Relaxed structures from a DFT study of an adlayer of NH3 on Si/Ti-terminated Ti5Si3(0001)

They can include metastable forms and reference structures, such as a clean host or a free molecule. Learned potentials proposed many of the starting structures, and made any amorphous part.

A slab (H30N10Si36Ti54, net moment 3.3 μB), relaxed in rev-vdW-DF2 with the first 48 atoms held:
130
Lattice="12.894 0 0 -6.447 11.1665 0 0 0 25" pbc="T T F"
Si 6.447 0.807 6
Si 2.525 1.458 6
Si 10.369 1.458 6
Ti 0 1.858 6
Ti 4.838 2.793 6
Ti 8.056 2.793 6
Si 0 4.529 6
Si 3.922 5.18 6
Si 8.972 5.18 6
Ti 6.447 5.58 6
Ti -1.609 6.515 6
Ti 1.609 6.515 6
Si 6.447 8.251 6
Si -2.525 8.902 6
Si 2.525 8.902 6
Ti 0 9.303 6
Ti -4.838 10.237 6
Ti 4.838 10.237 6
Ti 4.298 0 7.276
Ti 8.596 0 7.276
Ti -2.149 3.722 7.276
Ti 2.149 3.722 7.276
Ti -4.298 7.444 7.276
Ti 4.298 7.444 7.276
Ti 1.609 0.929 8.552
Ti 11.285 0.929 8.552
Ti 6.447 1.864 8.552
Si 3.922 2.264 8.552
Si 8.972 2.264 8.552
Si 0 2.915 8.552
Ti 4.838 4.651 8.552
Ti 8.056 4.651 8.552
Ti 0 5.586 8.552
Si -2.525 5.987 8.552
Si 2.525 5.987 8.552
Si 6.447 6.637 8.552
Ti -1.609 8.373 8.552
Ti 1.609 8.373 8.552
Ti 6.447 9.308 8.552
Si -3.922 9.709 8.552
Si 3.922 9.709 8.552
Si 0 10.36 8.552
Ti 4.298 0 9.829
Ti 8.596 0 9.829
Ti -2.149 3.722 9.829
Ti 2.149 3.722 9.829
Ti -4.298 7.444 9.829
Ti 4.298 7.444 9.829
Ti 4.874 2.815 11.022
Ti 8.018 2.812 11.01
Ti 6.446 5.539 11.018
Ti 1.584 6.529 11.05
Si 6.442 0.77 11.123
Si 2.553 1.475 11.127
Ti -0.002 1.832 11.07
Si 0.002 4.503 11.121
Si 3.896 5.198 11.113
Si 8.995 5.197 11.117
Ti -1.585 6.527 11.065
Si 6.445 8.219 11.13
Si -2.548 8.912 11.109
Si 2.543 8.913 11.113
Ti -0.002 9.269 11.057
Ti -4.866 10.254 11.083
Ti 4.856 10.251 11.078
Si 10.337 1.477 11.185
Ti 2.154 3.736 12.494
Ti -2.14 3.756 12.498
Ti -4.282 7.462 12.505
Ti 4.286 7.453 12.499
Ti -2.17 11.141 12.504
Ti 2.132 11.136 12.503
Si 8.939 2.274 13.445
Si 3.979 2.293 13.493
Si 6.448 6.572 13.484
Ti 1.699 1.004 13.608
Ti 6.457 1.86 13.574
Si 0.012 2.912 13.564
Ti 8.052 4.634 13.57
Ti 4.829 4.654 13.572
Ti 0.005 5.598 13.589
Si -2.506 6.007 13.602
Si 2.502 6.007 13.576
Ti -1.642 8.385 13.599
Ti 1.594 8.377 13.587
Ti 6.419 9.191 13.614
Si -3.996 9.738 13.634
Si 3.931 9.729 13.594
Si -0.018 10.334 13.582
Ti 11.256 0.969 13.74
H -5.918 10.724 15.41
N 12.578 0.165 15.486
H 3.384 0.905 15.634
H 10.583 2.894 15.551
N 6.559 1.546 15.844
N 4.487 4.72 15.836
H 7.029 7.678 15.817
H 7.233 0.776 15.948
N 2.409 1.131 15.884
N 10.55 1.928 15.909
H 3.481 4.521 15.921
N 8.243 4.863 15.855
N 0.049 5.283 15.859
H 8.774 5.742 15.944
N -1.913 8.538 15.865
N 6.377 8.47 15.883
N 1.873 8.577 15.851
H -0.029 1.024 15.961
H 0.558 4.399 15.994
H 5.433 8.078 15.993
H -2.919 8.417 16.04
H 2.312 9.499 15.978
H 5.415 10.839 16.028
H 9.565 1.696 16.077
H 5.667 1.229 16.242
H 2.4 2.095 16.241
H -0.899 5.169 16.234
H 4.653 5.651 16.237
H 2.527 7.864 16.192
H -1.643 9.476 16.183
H 8.777 4.133 16.341
H 7.347 4.986 16.335
H 6.892 2.343 16.396
H 4.994 4.026 16.395
H 0.533 6.011 16.392
H -1.408 7.841 16.421
H 1.021 8.549 16.419
H 2.125 0.5 16.642
H 6.608 9.005 16.729
H 11.054 1.887 16.806

A slab (H30N10Si36Ti54, net moment 3.3 μB), relaxed in rev-vdW-DF2 with the first 48 atoms held:
130
Lattice="12.894 0 0 -6.447 11.1665 0 0 0 25" pbc="T T F"
Si 6.447 0.807 6
Si 2.525 1.458 6
Si 10.369 1.458 6
Ti 0 1.858 6
Ti 4.838 2.793 6
Ti 8.056 2.793 6
Si 0 4.529 6
Si 3.922 5.18 6
Si 8.972 5.18 6
Ti 6.447 5.58 6
Ti -1.609 6.515 6
Ti 1.609 6.515 6
Si 6.447 8.251 6
Si -2.525 8.902 6
Si 2.525 8.902 6
Ti 0 9.303 6
Ti -4.838 10.237 6
Ti 4.838 10.237 6
Ti 4.298 0 7.276
Ti 8.596 0 7.276
Ti -2.149 3.722 7.276
Ti 2.149 3.722 7.276
Ti -4.298 7.444 7.276
Ti 4.298 7.444 7.276
Ti 1.609 0.929 8.552
Ti 11.285 0.929 8.552
Ti 6.447 1.864 8.552
Si 3.922 2.264 8.552
Si 8.972 2.264 8.552
Si 0 2.915 8.552
Ti 4.838 4.651 8.552
Ti 8.056 4.651 8.552
Ti 0 5.586 8.552
Si -2.525 5.987 8.552
Si 2.525 5.987 8.552
Si 6.447 6.637 8.552
Ti -1.609 8.373 8.552
Ti 1.609 8.373 8.552
Ti 6.447 9.308 8.552
Si -3.922 9.709 8.552
Si 3.922 9.709 8.552
Si 0 10.36 8.552
Ti 4.298 0 9.829
Ti 8.596 0 9.829
Ti -2.149 3.722 9.829
Ti 2.149 3.722 9.829
Ti -4.298 7.444 9.829
Ti 4.298 7.444 9.829
Ti 4.873 2.815 11.023
Ti 8.018 2.812 11.009
Ti 6.446 5.539 11.018
Ti 1.584 6.529 11.049
Si 6.442 0.77 11.123
Si 2.553 1.475 11.127
Ti -0.002 1.831 11.071
Si 0.002 4.503 11.12
Si 3.896 5.198 11.114
Si 8.996 5.197 11.118
Ti -1.584 6.527 11.064
Si 6.445 8.218 11.13
Si -2.548 8.913 11.109
Si 2.543 8.913 11.113
Ti -0.002 9.27 11.058
Ti -4.866 10.254 11.083
Ti 4.856 10.251 11.078
Si 10.337 1.477 11.186
Ti 2.153 3.735 12.494
Ti -2.139 3.755 12.499
Ti -4.282 7.462 12.504
Ti 4.286 7.453 12.5
Ti -2.17 11.142 12.504
Ti 2.132 11.136 12.504
Si 8.938 2.275 13.444
Si 3.978 2.293 13.495
Si 6.448 6.571 13.483
Ti 1.699 1.005 13.608
Ti 6.456 1.862 13.574
Si 0.011 2.91 13.566
Ti 8.052 4.635 13.571
Ti 4.827 4.654 13.572
Ti 0.005 5.598 13.589
Si -2.506 6.007 13.601
Si 2.501 6.007 13.574
Ti -1.642 8.384 13.598
Ti 1.593 8.377 13.586
Ti 6.42 9.191 13.613
Si -3.995 9.738 13.633
Si 3.931 9.728 13.594
Si -0.018 10.335 13.584
Ti 11.255 0.967 13.74
H -5.91 10.737 15.403
N 12.579 0.167 15.484
H 3.371 0.825 15.648
H 10.59 2.877 15.57
N 6.548 1.559 15.845
N 4.495 4.746 15.836
H 6.962 7.631 15.78
N 2.416 1.136 15.881
N 10.535 1.906 15.909
H 3.488 4.555 15.936
N 8.25 4.864 15.856
N 0.051 5.28 15.859
H 8.768 5.751 15.943
N -1.913 8.533 15.865
N 6.396 8.483 15.889
N 1.872 8.575 15.85
H 7.2 0.772 15.963
H -0.036 1.029 15.959
H 0.563 4.397 15.991
H -2.92 8.418 16.038
H 2.304 9.501 15.979
H 5.426 10.832 16.03
H 9.543 1.687 16.051
H 5.43 8.185 16.077
H 5.645 1.273 16.241
H 2.479 2.114 16.189
H -0.897 5.162 16.234
H 4.669 5.686 16.212
H 2.533 7.866 16.189
H -1.636 9.467 16.188
H 8.8 4.141 16.334
H 7.356 4.972 16.345
H 6.9 2.354 16.388
H 5.004 4.063 16.406
H 0.533 6.009 16.393
H -1.413 7.829 16.417
H 1.021 8.538 16.419
H 2.085 0.567 16.67
H 6.745 8.995 16.708
H 11.019 1.84 16.816
